Relaxed structures from a DFT study of a Ge dangling bond (backed by three Ge) near the interface of nitrided GeO2 on Ge(001)

They can include metastable forms and reference structures, such as a clean host or a free molecule. Learned potentials proposed many of the starting structures, and made any amorphous part.

A periodic cell (Ge250H7N16O112, net moment 1 μB), relaxed in HSE06:
385
Lattice="11.3532 11.3532 0 -11.3532 11.3532 0 0.4159 -0.037 28.0251" pbc="T T T"
O 0.133 6.227 0.217
O -5.824 11.383 0.158
O 5.534 11.38 0.16
O -5.697 16.827 0.202
O 5.659 16.827 0.204
O 0.129 17.583 0.218
Ge -4.4 6.551 0.797
Ge -6.825 10.049 0.783
Ge 4.528 10.049 0.784
Ge -4.402 17.906 0.792
Ge -10.161 12.297 0.854
Ge 1.193 12.297 0.856
Ge 1.501 7.085 1.031
Ge -0.703 10.595 0.959
Ge -6.879 15.756 0.998
Ge 4.476 15.756 0.998
Ge 1.499 18.44 1.03
Ge -0.704 21.947 0.958
Ge -1.791 3.561 1.063
Ge -1.792 14.915 1.061
Ge -3.65 13.278 1.199
Ge 7.704 13.278 1.201
Ge 5.891 8.45 2.076
Ge -5.462 8.451 2.076
Ge 0.178 2.732 2.222
Ge -2.712 5.53 2.246
Ge -8.395 11.278 2.243
Ge 2.959 11.278 2.244
Ge 0.177 14.086 2.221
Ge -2.713 16.885 2.242
Ge 0.161 8.692 2.262
Ge -2.56 11.415 2.319
Ge 8.794 11.415 2.32
Ge 0.161 20.046 2.263
Ge 2.952 5.676 2.382
Ge -5.542 14.211 2.376
Ge 5.812 14.211 2.377
Ge 2.951 17.03 2.381
Ge -1.287 7.111 3.551
Ge -4.035 9.867 3.552
Ge 7.318 9.867 3.552
Ge -1.288 18.464 3.55
Ge 1.547 4.181 3.674
Ge -6.914 7.152 3.656
Ge 4.439 7.152 3.657
Ge -6.974 12.718 3.66
Ge 4.379 12.719 3.661
Ge 1.547 15.535 3.673
Ge -1.201 1.429 3.811
Ge -4.129 4.273 3.81
Ge -9.736 9.919 3.781
Ge 1.616 9.919 3.781
Ge -1.203 12.782 3.81
Ge -4.13 15.626 3.807
Ge 0.127 5.669 5.022
Ge -5.487 11.286 5.01
Ge 5.867 11.287 5.01
Ge 0.126 17.022 5.021
Ge -5.539 5.734 5.14
Ge 5.815 5.733 5.139
Ge -8.312 8.499 5.145
Ge -2.674 8.487 5.06
Ge 3.04 8.499 5.145
Ge -8.379 14.14 5.106
Ge 2.974 14.14 5.106
Ge -2.673 19.84 5.059
Ge -2.669 2.842 5.165
Ge -11.154 11.346 5.181
Ge 0.198 11.346 5.18
Ge -2.671 14.195 5.163
Ge -1.255 4.288 6.529
Ge 1.582 7.04 6.48
Ge -4.096 7.128 6.535
Ge -6.889 9.928 6.52
Ge -1.252 9.901 6.513
Ge 4.464 9.928 6.518
Ge -4.097 12.718 6.487
Ge 7.257 12.718 6.487
Ge -6.96 15.604 6.495
Ge -1.256 15.639 6.527
Ge 4.393 15.605 6.495
Ge 1.583 18.394 6.479
Ge -4.096 18.48 6.533
Ge -1.251 21.254 6.512
Ge -9.764 12.763 6.586
Ge 1.587 12.762 6.585
Ge 2.985 5.647 7.947
Ge -2.672 5.702 7.93
Ge 0.179 8.473 7.905
Ge -8.322 11.328 7.941
Ge -2.672 11.333 7.933
Ge 3.031 11.328 7.939
Ge 8.683 11.333 7.932
Ge -5.524 14.165 7.883
Ge 5.83 14.165 7.882
Ge 2.986 17 7.947
Ge -2.671 17.054 7.928
Ge 0.18 19.826 7.904
Ge 0.154 2.852 7.961
Ge -5.506 8.521 7.977
Ge 5.848 8.521 7.974
Ge 0.152 14.204 7.959
Ge -4.109 4.257 9.287
Ge -1.241 7.098 9.348
Ge -9.742 9.879 9.33
Ge 1.611 9.878 9.329
Ge -6.924 12.762 9.334
Ge 4.43 12.76 9.33
Ge -4.109 15.61 9.285
Ge -1.24 18.449 9.344
Ge -1.272 1.421 9.376
Ge 1.579 4.242 9.385
Ge -6.944 7.078 9.375
Ge 4.409 7.079 9.372
Ge -4.075 9.937 9.372
Ge 7.279 9.936 9.368
Ge -1.274 12.774 9.376
Ge 1.579 15.594 9.382
Ge 0.183 11.296 10.727
Ge 0.184 22.651 10.729
Ge -2.723 2.892 10.758
Ge 0.166 5.689 10.774
Ge -2.657 8.51 10.77
Ge 3.002 8.492 10.826
Ge -5.506 11.363 10.757
Ge 5.846 11.362 10.752
Ge -8.342 14.149 10.766
Ge 3.012 14.149 10.76
Ge -2.722 14.246 10.758
Ge -5.5 16.994 10.759
Ge 0.168 17.042 10.771
Ge 5.854 16.993 10.763
Ge 3.001 19.846 10.827
Ge -2.654 19.861 10.761
Ge 1.615 12.682 12.147
Ge -1.304 4.331 12.172
Ge -4.071 7.079 12.17
Ge 1.567 7.06 12.247
Ge -6.879 9.935 12.2
Ge -1.22 9.899 12.184
Ge 4.476 9.933 12.197
Ge -9.74 12.685 12.155
Ge -4.165 12.843 12.166
Ge 7.187 12.837 12.161
Ge -6.912 15.56 12.173
Ge 4.439 15.553 12.17
Ge -1.301 15.685 12.17
Ge -4.069 18.433 12.161
Ge 1.567 18.413 12.248
Ge -1.224 21.251 12.177
Ge 0.112 2.791 13.415
Ge 8.666 11.412 13.441
Ge 0.117 14.142 13.406
Ge -2.69 11.42 13.45
Ge 3.036 5.588 13.59
Ge -5.461 8.485 13.61
Ge 5.899 8.485 13.605
Ge -8.278 11.332 13.644
Ge 3.075 11.331 13.637
Ge 3.038 16.939 13.588
Ge -2.676 5.763 13.69
Ge 0.12 8.455 13.687
Ge -5.583 14.162 13.715
Ge 5.761 14.159 13.705
Ge -2.674 17.121 13.682
Ge 0.118 19.811 13.682
Ge 1.524 4.098 14.85
Ge 1.526 15.447 14.843
Ge -4.02 10.029 14.908
Ge 7.334 10.028 14.906
Ge -1.303 12.832 14.875
Ge 10.041 12.812 14.863
Ge 4.466 7.035 14.983
Ge 1.643 9.882 14.98
Ge -4.051 15.597 15.014
Ge 7.268 15.597 14.998
Ge 4.458 18.388 14.99
Ge 1.639 21.234 14.982
Ge -6.983 12.737 15.244
Ge 4.365 12.727 15.24
Ge -1.376 7.211 15.288
Ge -1.377 18.566 15.281
Ge 0.204 11.428 16.147
Ge 0.204 0.08 16.152
Ge 0.338 5.696 16.228
Ge 0.318 17.031 16.22
Ge -2.634 2.873 16.344
Ge 2.763 8.129 16.33
Ge 2.738 19.466 16.33
Ge -5.343 5.789 16.414
Ge 6.022 5.792 16.404
Ge -2.54 14.302 16.398
Ge 2.504 2.549 16.51
Ge -2.318 9.273 16.513
Ge 9.037 9.276 16.514
Ge -5.377 11.298 16.491
Ge 5.965 11.28 16.491
Ge 2.498 13.894 16.505
O 1.661 6.792 16.555
O 1.637 18.131 16.58
O -4.135 7.009 16.926
O 7.203 7.043 16.906
N 1.231 1.309 17.18
H -1.707 3.721 17.209
N -0.899 10.298 17.169
N 10.454 10.303 17.173
N 1.227 12.654 17.178
O -6.359 10.225 17.513
O 4.982 10.182 17.483
O 0.142 16.065 17.725
O 0.186 4.761 17.753
Ge -4.081 12.99 17.767
Ge 7.221 12.958 17.771
O 5.353 5.252 17.948
O 5.324 16.603 17.95
N 2.944 3.606 18.011
O 3.192 8.235 18.029
O -5.638 13.838 18.027
O 5.687 13.84 18.03
N 2.917 14.948 18.013
O 3.184 19.608 18.02
N -3.274 9.386 18.123
N 8.084 9.388 18.128
Ge -4.04 7.781 18.511
Ge 7.317 7.782 18.504
Ge -6.666 15.124 18.586
Ge 4.657 15.124 18.591
Ge -6.814 9.045 18.717
Ge 4.544 9.031 18.722
Ge 1.538 4.455 18.842
Ge -0.268 9.625 18.773
O 1.361 10.244 18.788
O -9.993 10.252 18.794
Ge -9.806 11.995 18.831
Ge 1.549 11.986 18.827
Ge 1.495 15.79 18.825
Ge -0.269 20.987 18.778
O -0.166 7.89 18.889
O -0.177 19.252 18.897
O -5.628 7.87 19.175
O 5.739 7.869 19.194
O -8.157 12.3 19.28
O 3.2 12.288 19.269
N -3.179 12.485 19.329
N 8.171 12.494 19.318
O -3.007 6.846 19.511
Ge -2.937 10.63 19.488
Ge 8.418 10.638 19.488
O 1.828 17.336 19.549
O -2.999 18.162 19.463
O 1.861 5.996 19.583
O -2.81 4.035 19.829
O -2.796 15.369 19.834
O -1.325 10.22 20.041
O 10.028 10.232 20.046
O 0.432 0.967 20.121
O 0.441 12.311 20.124
O 0.917 3.607 20.221
Ge 0.478 6.885 20.174
O 0.882 14.961 20.221
Ge 0.468 18.237 20.172
O -7.237 9.715 20.256
O 4.125 9.714 20.256
O -6.539 15.131 20.331
O 4.794 15.132 20.335
Ge -2.497 5.597 20.575
O -4.134 10.117 20.629
O 7.217 10.133 20.628
Ge -7.455 11.375 20.59
Ge 3.9 11.374 20.587
Ge -2.907 13.793 20.64
Ge 8.441 13.808 20.627
Ge -2.502 16.941 20.565
O -0.795 5.871 20.832
O -5.973 12.232 20.843
O 5.38 12.237 20.836
O -0.806 17.236 20.845
Ge 0.266 2.33 21.173
Ge 0.265 13.672 21.178
O 1.145 7.86 21.441
Ge -5.97 13.883 21.419
Ge 5.378 13.886 21.417
O 1.165 19.198 21.433
O -1.435 2.376 21.58
O -1.433 13.704 21.596
O -4.262 14.033 21.768
O 7.088 14.041 21.758
O -8.475 11.464 21.984
O 2.879 11.464 21.979
O -3.366 5.69 22.094
O -3.392 17.047 22.071
Ge -4.047 9.99 22.36
Ge 7.309 9.995 22.359
O 8.21 8.498 22.543
O 1.224 2.267 22.648
O -3.14 8.498 22.559
O 1.231 13.62 22.647
O -7.162 13.937 22.72
O 4.197 13.93 22.727
O -5.637 7.337 22.98
O 5.71 7.348 22.977
H -5.427 10.031 22.966
H 5.93 10.037 22.969
O -3.016 11.272 22.999
O 8.344 11.273 23.001
Ge -8.568 12.897 22.976
Ge 2.789 12.892 22.978
Ge -3.918 18.391 23.047
Ge -3.911 7.034 23.06
Ge 1.507 7.446 23.084
Ge 1.515 18.791 23.081
O 1.633 5.679 23.293
O 1.638 17.024 23.293
O 3.057 8.12 23.532
O 3.062 19.464 23.534
O 0.193 8.283 23.895
O 0.2 19.632 23.885
Ge -6.868 7.343 24.208
Ge 4.48 7.351 24.205
O 4.183 5.667 24.579
O -8.396 12.27 24.584
O 2.96 12.255 24.582
O 4.186 17.012 24.583
Ge 2.524 5.153 24.739
O -3.608 6.839 24.742
Ge -2.756 11.383 24.724
Ge 8.604 11.379 24.726
Ge 2.527 16.498 24.739
O -3.604 18.193 24.727
O -1.958 12.889 25.118
O 9.402 12.884 25.122
Ge -0.273 9.366 25.175
O -1.941 9.896 25.193
O 9.419 9.89 25.189
O 0.483 10.949 25.186
H -4.179 15.43 25.229
H 7.176 15.427 25.237
Ge -0.265 20.715 25.167
O 0.488 22.299 25.178
O 2.624 3.492 25.26
O 2.63 14.835 25.257
O -4.381 11.325 25.429
O 6.98 11.32 25.432
N -3.239 4.186 25.594
N -3.243 15.543 25.593
O -1.004 5.877 25.696
O -6.444 8.189 25.683
O 4.906 8.196 25.68
O -1.007 17.233 25.696
Ge -9.302 11.39 25.789
Ge 2.049 11.387 25.792
Ge -2.745 5.882 25.888
O 1.797 6.256 25.866
Ge -2.748 17.239 25.882
O 1.797 17.593 25.87
O -8.674 9.814 26.132
O 2.666 9.808 26.143
O -6.327 13.258 26.174
O 5.03 13.252 26.174
Ge -2.459 14.093 26.311
Ge 8.898 14.09 26.313
Ge 0.266 6.648 26.577
O 0.002 8.384 26.602
Ge -7.923 13.915 26.562
Ge 3.434 13.911 26.563
Ge 0.267 17.998 26.576
O 0.014 19.736 26.595
Ge -4.994 12.28 26.767
Ge 6.364 12.276 26.769
Ge -7.457 8.865 26.954
Ge 3.894 8.864 26.956
N -9.113 12.607 27.134
N 2.243 12.605 27.135
O -1.144 3.382 27.298
O -1.146 14.737 27.295
O -3.031 6.788 27.364
N -3.598 13.21 27.415
N 7.758 13.208 27.417
O -3.041 18.148 27.355
H -0.871 10.277 27.61
H 10.483 10.273 27.609
O 3.078 18.95 27.847
O 3.721 3.698 27.858
O 3.087 7.591 27.853
O 3.726 15.05 27.857

A periodic cell (Ge250H7N16O112, charge -1), relaxed in HSE06:
385
Lattice="11.3532 11.3532 0 -11.3532 11.3532 0 0.4159 -0.037 28.0251" pbc="T T T"
O 0.135 6.228 0.215
O -5.821 11.38 0.156
O 5.532 11.381 0.159
O -5.696 16.826 0.206
O 5.657 16.826 0.202
O 0.132 17.581 0.22
Ge -4.401 6.551 0.794
Ge -6.825 10.048 0.783
Ge 4.529 10.048 0.784
Ge -4.401 17.903 0.799
Ge -10.16 12.297 0.854
Ge 1.193 12.296 0.854
Ge 1.503 7.086 1.031
Ge -0.704 10.594 0.957
Ge -6.877 15.755 1.002
Ge 4.475 15.756 0.999
Ge 1.5 18.441 1.032
Ge -0.704 21.948 0.959
Ge -1.792 3.562 1.065
Ge -1.792 14.914 1.063
Ge -3.649 13.277 1.2
Ge 7.704 13.278 1.202
Ge -5.462 8.449 2.077
Ge 5.89 8.449 2.079
Ge 0.177 2.731 2.224
Ge -2.714 5.531 2.246
Ge -8.395 11.277 2.244
Ge 2.958 11.277 2.244
Ge 0.177 14.084 2.222
Ge -2.713 16.882 2.248
Ge 0.16 8.691 2.262
Ge -2.56 11.414 2.32
Ge 8.793 11.414 2.321
Ge 0.158 20.045 2.265
Ge 2.951 5.674 2.384
Ge -5.541 14.209 2.379
Ge 5.81 14.21 2.377
Ge 2.951 17.03 2.381
Ge -1.288 7.11 3.552
Ge -4.036 9.866 3.553
Ge 7.317 9.866 3.554
Ge -1.288 18.463 3.554
Ge 1.546 4.18 3.677
Ge -6.914 7.151 3.658
Ge 4.438 7.15 3.66
Ge -6.975 12.716 3.662
Ge 4.378 12.718 3.661
Ge 1.547 15.534 3.674
Ge -1.203 1.427 3.813
Ge -4.132 4.272 3.81
Ge -9.737 9.918 3.782
Ge 1.615 9.918 3.782
Ge -1.203 12.78 3.811
Ge -4.13 15.623 3.812
Ge 0.124 5.667 5.024
Ge -5.487 11.284 5.013
Ge 5.865 11.285 5.012
Ge 0.125 17.02 5.024
Ge -5.54 5.732 5.142
Ge 5.814 5.731 5.143
Ge -8.314 8.498 5.146
Ge -2.675 8.486 5.061
Ge 3.039 8.498 5.146
Ge -8.38 14.138 5.109
Ge 2.972 14.139 5.108
Ge -2.675 19.838 5.062
Ge -2.673 2.839 5.166
Ge -11.156 11.344 5.184
Ge 0.197 11.344 5.183
Ge -2.671 14.192 5.167
Ge -1.259 4.285 6.529
Ge 1.581 7.039 6.482
Ge -4.098 7.125 6.537
Ge -6.891 9.925 6.521
Ge -1.253 9.9 6.516
Ge 4.463 9.927 6.52
Ge -4.098 12.715 6.491
Ge 7.254 12.715 6.491
Ge -6.961 15.601 6.499
Ge -1.257 15.637 6.53
Ge 4.391 15.603 6.498
Ge 1.582 18.391 6.482
Ge -4.096 18.477 6.537
Ge -1.252 21.25 6.516
Ge -9.766 12.759 6.588
Ge 1.586 12.761 6.588
Ge 2.984 5.645 7.948
Ge -2.673 5.699 7.933
Ge 0.178 8.472 7.907
Ge -8.322 11.326 7.944
Ge -2.672 11.331 7.938
Ge 3.029 11.326 7.942
Ge 8.68 11.328 7.936
Ge -5.524 14.163 7.887
Ge 5.825 14.162 7.886
Ge -2.673 17.05 7.933
Ge 0.178 19.822 7.908
Ge 0.151 2.85 7.96
Ge -5.507 8.519 7.979
Ge 5.845 8.519 7.976
Ge 0.15 14.202 7.964
Ge 2.983 16.997 7.951
Ge -4.113 4.254 9.289
Ge -9.743 9.875 9.332
Ge 1.608 9.879 9.333
Ge -6.923 12.757 9.337
Ge 4.422 12.759 9.338
Ge -4.107 15.605 9.293
Ge -1.273 1.417 9.377
Ge 1.577 4.238 9.384
Ge -6.946 7.076 9.377
Ge -1.244 7.096 9.35
Ge 4.409 7.076 9.375
Ge -4.078 9.935 9.374
Ge 7.277 9.931 9.373
Ge -1.277 12.775 9.383
Ge 1.574 15.593 9.388
Ge -1.241 18.443 9.351
Ge 0.182 11.297 10.731
Ge 0.184 22.647 10.731
Ge -2.722 2.889 10.757
Ge 0.17 5.69 10.773
Ge -2.654 8.511 10.77
Ge 3.001 8.491 10.827
Ge -5.502 11.365 10.762
Ge 5.843 11.359 10.754
Ge 2.999 14.145 10.77
Ge -8.342 14.151 10.763
Ge -2.724 14.244 10.772
Ge -5.502 16.991 10.762
Ge 0.16 17.032 10.783
Ge 5.85 16.99 10.766
Ge 3 19.843 10.832
Ge -2.66 19.851 10.768
Ge -1.301 4.329 12.169
Ge -4.071 7.078 12.166
Ge -6.877 9.931 12.2
Ge -1.232 9.912 12.186
Ge 4.473 9.933 12.201
Ge -9.735 12.681 12.152
Ge 1.594 12.692 12.166
Ge -4.165 12.836 12.179
Ge 7.187 12.835 12.16
Ge -6.907 15.549 12.173
Ge 4.429 15.553 12.173
Ge -1.304 15.679 12.194
Ge -4.065 18.417 12.173
Ge 1.564 18.408 12.25
Ge -1.225 21.243 12.177
Ge 1.568 7.06 12.251
Ge 0.119 2.791 13.41
Ge 8.666 11.409 13.439
Ge -2.666 11.439 13.471
Ge 0.072 14.11 13.453
Ge 3.046 5.59 13.586
Ge -5.452 8.485 13.611
Ge 5.895 8.476 13.601
Ge -8.271 11.335 13.646
Ge 3.067 11.332 13.636
Ge 3.024 16.93 13.599
Ge -2.668 5.767 13.684
Ge 0.119 8.465 13.677
Ge -5.575 14.179 13.722
Ge 5.761 14.16 13.702
Ge -2.711 17.079 13.714
Ge 0.109 19.799 13.687
Ge 1.534 4.095 14.845
Ge 7.337 10.017 14.9
Ge -4.031 10.052 14.899
Ge 10.046 12.809 14.856
Ge 1.499 15.444 14.853
Ge 4.483 7.023 14.994
Ge 1.625 9.9 14.983
Ge -1.418 12.903 14.966
Ge 7.274 15.6 14.988
Ge 4.461 18.384 14.98
Ge 1.638 21.233 14.965
Ge -4.001 15.49 15.075
Ge -6.96 12.728 15.24
Ge 4.364 12.731 15.235
Ge -1.373 7.219 15.281
Ge -1.385 18.541 15.284
Ge 0.209 0.074 16.144
Ge 0.17 11.468 16.121
Ge 0.342 5.699 16.214
Ge -2.625 2.876 16.332
Ge 2.761 8.135 16.309
Ge 0.32 17.032 16.254
Ge 2.748 19.476 16.314
Ge -5.331 5.795 16.406
Ge -5.298 17.103 16.388
Ge 2.52 2.541 16.498
O 1.665 6.794 16.545
Ge -2.321 9.292 16.498
Ge 9.043 9.259 16.505
Ge -5.327 11.341 16.518
Ge 5.971 11.282 16.476
Ge 2.501 13.906 16.507
Ge -2.315 14.564 16.618
O 1.647 18.143 16.563
O -4.127 7.021 16.913
O 7.234 7.003 16.917
N 1.236 1.305 17.17
H -1.698 3.728 17.194
N -0.891 10.298 17.155
N 10.457 10.297 17.165
N 1.237 12.659 17.168
O 4.985 10.207 17.488
O -6.335 10.258 17.52
O 0.19 4.768 17.744
Ge -4.002 13.089 17.691
Ge 7.238 12.951 17.758
O 0.194 16.124 17.796
O 5.346 5.252 17.936
N 2.948 3.599 18.003
O 3.18 8.256 18.012
O -5.63 13.822 18.035
O 5.704 13.825 18.039
N 2.95 14.963 18.01
O 5.369 16.597 17.953
O 3.202 19.628 18
N -3.267 9.396 18.115
N 8.083 9.38 18.116
Ge -4.031 7.793 18.498
Ge 7.317 7.772 18.499
Ge -6.654 15.114 18.57
Ge 4.688 15.122 18.586
Ge 4.54 9.036 18.705
Ge -6.797 9.065 18.701
Ge 1.546 4.454 18.826
Ge -0.272 9.632 18.762
O -9.988 10.252 18.79
O 1.356 10.252 18.808
Ge -9.803 11.995 18.822
Ge 1.538 11.994 18.818
Ge -0.261 20.981 18.767
O -0.165 7.894 18.884
Ge 1.558 15.815 18.859
O -0.158 19.246 18.888
O -5.62 7.88 19.163
O 5.731 7.869 19.169
O -8.16 12.305 19.288
O 3.185 12.3 19.281
N -3.17 12.505 19.304
N 8.182 12.485 19.31
O -3.009 6.84 19.497
Ge 8.424 10.627 19.475
Ge -2.937 10.66 19.466
O -3.007 18.214 19.529
O 1.864 5.994 19.577
O 1.884 17.362 19.594
O -2.811 4.03 19.826
O -2.815 15.393 19.833
O -1.331 10.226 20.028
O 10.032 10.218 20.036
O 0.429 0.968 20.109
O 0.414 12.346 20.095
O 0.91 3.611 20.207
Ge 0.479 6.884 20.16
O -7.238 9.712 20.248
O 4.125 9.711 20.245
Ge 0.487 18.239 20.169
O 0.99 14.971 20.268
O -6.545 15.127 20.322
O 4.815 15.133 20.332
Ge -2.497 5.596 20.563
O -4.126 10.13 20.615
O 7.228 10.127 20.626
Ge -7.454 11.371 20.587
Ge 3.893 11.369 20.579
Ge -2.904 13.802 20.616
Ge 8.446 13.8 20.619
Ge -2.49 16.951 20.573
O -0.796 5.874 20.825
O 5.377 12.227 20.831
O -0.785 17.221 20.824
O -5.972 12.222 20.855
Ge 0.271 2.332 21.16
Ge 0.275 13.692 21.171
O 1.146 7.854 21.435
Ge -5.965 13.882 21.404
Ge 5.383 13.876 21.41
O 1.14 19.217 21.445
O -1.43 2.374 21.574
O -1.425 13.758 21.579
O -4.257 14.033 21.754
O 7.093 14.024 21.754
O 2.885 11.449 21.983
O -8.474 11.457 21.985
O -3.368 5.694 22.084
O -3.35 17.05 22.1
Ge -4.039 10 22.342
Ge 7.314 9.999 22.355
O -3.139 8.503 22.549
O 1.23 2.269 22.635
O 8.218 8.508 22.566
O 1.22 13.592 22.655
O -7.156 13.936 22.713
O 4.195 13.923 22.717
Ge -3.909 7.04 23.048
O -5.636 7.34 22.978
O 5.721 7.345 22.976
H -5.417 10.037 22.955
H 5.933 10.043 22.961
O -3.007 11.275 22.996
O 8.347 11.277 23.003
Ge -8.562 12.898 22.965
Ge 2.788 12.883 22.971
Ge 1.511 7.444 23.076
Ge -3.905 18.394 23.056
Ge 1.511 18.797 23.082
O 1.636 5.677 23.293
O 1.634 17.03 23.295
O 3.062 8.115 23.525
O 3.061 19.466 23.533
O 0.201 8.281 23.894
O 0.2 19.631 23.903
Ge -6.868 7.345 24.205
Ge 4.486 7.35 24.2
O 4.187 5.667 24.579
O -8.399 12.278 24.579
O 2.966 12.258 24.582
O 4.186 17.014 24.58
Ge 2.528 5.155 24.738
O -3.6 6.842 24.731
Ge -2.753 11.381 24.72
Ge 8.603 11.381 24.727
Ge 2.526 16.502 24.738
O -3.611 18.196 24.741
O -1.955 12.886 25.121
O 9.401 12.886 25.124
Ge -0.268 9.366 25.171
O -1.936 9.895 25.191
O 9.419 9.895 25.199
O 0.487 10.949 25.183
H -4.164 15.43 25.206
H 7.184 15.429 25.217
Ge -0.266 20.719 25.178
O 0.487 22.303 25.187
O 2.625 3.496 25.265
O 2.627 14.839 25.259
O -4.377 11.324 25.429
O 6.979 11.323 25.433
N -3.238 4.189 25.592
N -3.239 15.543 25.594
O -1.003 5.879 25.697
O -6.444 8.186 25.683
O 4.907 8.197 25.676
O -1.005 17.238 25.697
Ge -9.299 11.395 25.784
Ge 2.053 11.389 25.788
Ge -2.744 5.885 25.882
O 1.8 6.257 25.865
Ge -2.746 17.239 25.887
O 1.799 17.596 25.872
O -8.669 9.818 26.124
O 2.669 9.809 26.142
O -6.325 13.255 26.173
O 5.03 13.256 26.175
Ge -2.457 14.092 26.312
Ge 8.896 14.093 26.314
Ge 0.269 6.65 26.575
O 0.005 8.386 26.601
Ge -7.921 13.916 26.562
Ge 3.433 13.913 26.562
Ge 0.269 18.001 26.579
O 0.015 19.739 26.606
Ge -4.991 12.278 26.766
Ge 6.363 12.278 26.769
Ge -7.457 8.867 26.953
Ge 3.896 8.864 26.954
N -9.111 12.607 27.134
N 2.243 12.605 27.134
O -1.147 3.386 27.299
O -1.147 14.739 27.297
O -3.036 6.79 27.358
N -3.598 13.21 27.416
N 7.756 13.21 27.418
O -3.034 18.142 27.364
H -0.872 10.278 27.608
H 10.48 10.277 27.611
O 3.074 18.956 27.847
O 3.726 3.696 27.86
O 3.088 7.593 27.852
O 3.724 15.05 27.857
